Relaxed structures: Ca3Cu2O5

Biaxial strain was applied to Ca3Cu2O5 in the (010) plane. Positive strain is tensile. Indices refer to the conventional cell of the ordered crystal (Immm). The atoms and the rest of the lattice relaxed, so that the only stress is the imposed one.

Ca3Cu2O5 (Immm), -1% biaxial strain in the (010) plane, relaxed in r2SCAN (VASP):
{"group": "Immm", "cell": {"a": 3.189, "b": 3.832, "c": 19.655}, "sites": [["Ca", "2a", 0, 0, 0], ["Ca", "4i", 0, 0, 0.1878], ["Cu", "4i", 0, 0, 0.4026], ["O", "2c", 0, 0, 0.5], ["O", "4i", 0, 0, 0.3047], ["O", "4j", 0, 0.5, 0.4038]]}

Ca3Cu2O5 (Immm), -1% biaxial strain in the (010) plane, relaxed in PBEsol (VASP):
{"group": "Immm", "cell": {"a": 3.171, "b": 3.819, "c": 19.51}, "sites": [["Ca", "2a", 0, 0, 0], ["Ca", "4i", 0, 0, 0.1878], ["Cu", "4i", 0, 0, 0.4024], ["O", "2c", 0, 0, 0.5], ["O", "4i", 0, 0, 0.3044], ["O", "4j", 0, 0.5, 0.4036]]}

Ca3Cu2O5 (Immm), -0.5% biaxial strain in the (010) plane, relaxed in r2SCAN (VASP):
{"group": "Immm", "cell": {"a": 3.205, "b": 3.82, "c": 19.754}, "sites": [["Ca", "2a", 0, 0, 0], ["Ca", "4i", 0, 0, 0.1878], ["Cu", "4i", 0, 0, 0.4026], ["O", "2c", 0, 0, 0.5], ["O", "4i", 0, 0, 0.3047], ["O", "4j", 0, 0.5, 0.4038]]}

Ca3Cu2O5 (Immm), -0.5% biaxial strain in the (010) plane, relaxed in PBEsol (VASP):
{"group": "Immm", "cell": {"a": 3.187, "b": 3.806, "c": 19.609}, "sites": [["Ca", "2a", 0, 0, 0], ["Ca", "4i", 0, 0, 0.1879], ["Cu", "4i", 0, 0, 0.4024], ["O", "2c", 0, 0, 0.5], ["O", "4i", 0, 0, 0.3044], ["O", "4j", 0, 0.5, 0.4036]]}

Ca3Cu2O5 (Immm), +0.5% biaxial strain in the (010) plane, relaxed in r2SCAN (VASP):
{"group": "Immm", "cell": {"a": 3.237, "b": 3.798, "c": 19.953}, "sites": [["Ca", "2a", 0, 0, 0], ["Ca", "4i", 0, 0, 0.1879], ["Cu", "4i", 0, 0, 0.4026], ["O", "2c", 0, 0, 0.5], ["O", "4i", 0, 0, 0.3048], ["O", "4j", 0, 0.5, 0.4037]]}

Ca3Cu2O5 (Immm), +0.5% biaxial strain in the (010) plane, relaxed in PBEsol (VASP):
{"group": "Immm", "cell": {"a": 3.22, "b": 3.783, "c": 19.806}, "sites": [["Ca", "2a", 0, 0, 0], ["Ca", "4i", 0, 0, 0.1879], ["Cu", "4i", 0, 0, 0.4024], ["O", "2c", 0, 0, 0.5], ["O", "4i", 0, 0, 0.3045], ["O", "4j", 0, 0.5, 0.4035]]}

Ca3Cu2O5 (Immm), +1% biaxial strain in the (010) plane, relaxed in r2SCAN (VASP):
{"group": "Immm", "cell": {"a": 3.253, "b": 3.787, "c": 20.052}, "sites": [["Ca", "2a", 0, 0, 0], ["Ca", "4i", 0, 0, 0.1879], ["Cu", "4i", 0, 0, 0.4026], ["O", "2c", 0, 0, 0.5], ["O", "4i", 0, 0, 0.3048], ["O", "4j", 0, 0.5, 0.4037]]}

Ca3Cu2O5 (Immm), +1% biaxial strain in the (010) plane, relaxed in PBEsol (VASP):
{"group": "Immm", "cell": {"a": 3.236, "b": 3.772, "c": 19.905}, "sites": [["Ca", "2a", 0, 0, 0], ["Ca", "4i", 0, 0, 0.188], ["Cu", "4i", 0, 0, 0.4024], ["O", "2c", 0, 0, 0.5], ["O", "4i", 0, 0, 0.3045], ["O", "4j", 0, 0.5, 0.4035]]}

Ca3Cu2O5 (Immm), +1% biaxial strain in the (010) plane, other dimensions held, relaxed in r2SCAN (VASP):
{"group": "Immm", "cell": {"a": 3.253, "b": 3.809, "c": 20.052}, "sites": [["Ca", "2a", 0, 0, 0], ["Ca", "4i", 0, 0, 0.1878], ["Cu", "4i", 0, 0, 0.4027], ["O", "2c", 0, 0, 0.5], ["O", "4i", 0, 0, 0.305], ["O", "4j", 0, 0.5, 0.4037]]}

Ca3Cu2O5 (Immm), +1% biaxial strain in the (010) plane, other dimensions held, relaxed in PBEsol (VASP):
{"group": "Immm", "cell": {"a": 3.236, "b": 3.794, "c": 19.905}, "sites": [["Ca", "2a", 0, 0, 0], ["Ca", "4i", 0, 0, 0.1879], ["Cu", "4i", 0, 0, 0.4025], ["O", "2c", 0, 0, 0.5], ["O", "4i", 0, 0, 0.3047], ["O", "4j", 0, 0.5, 0.4035]]}
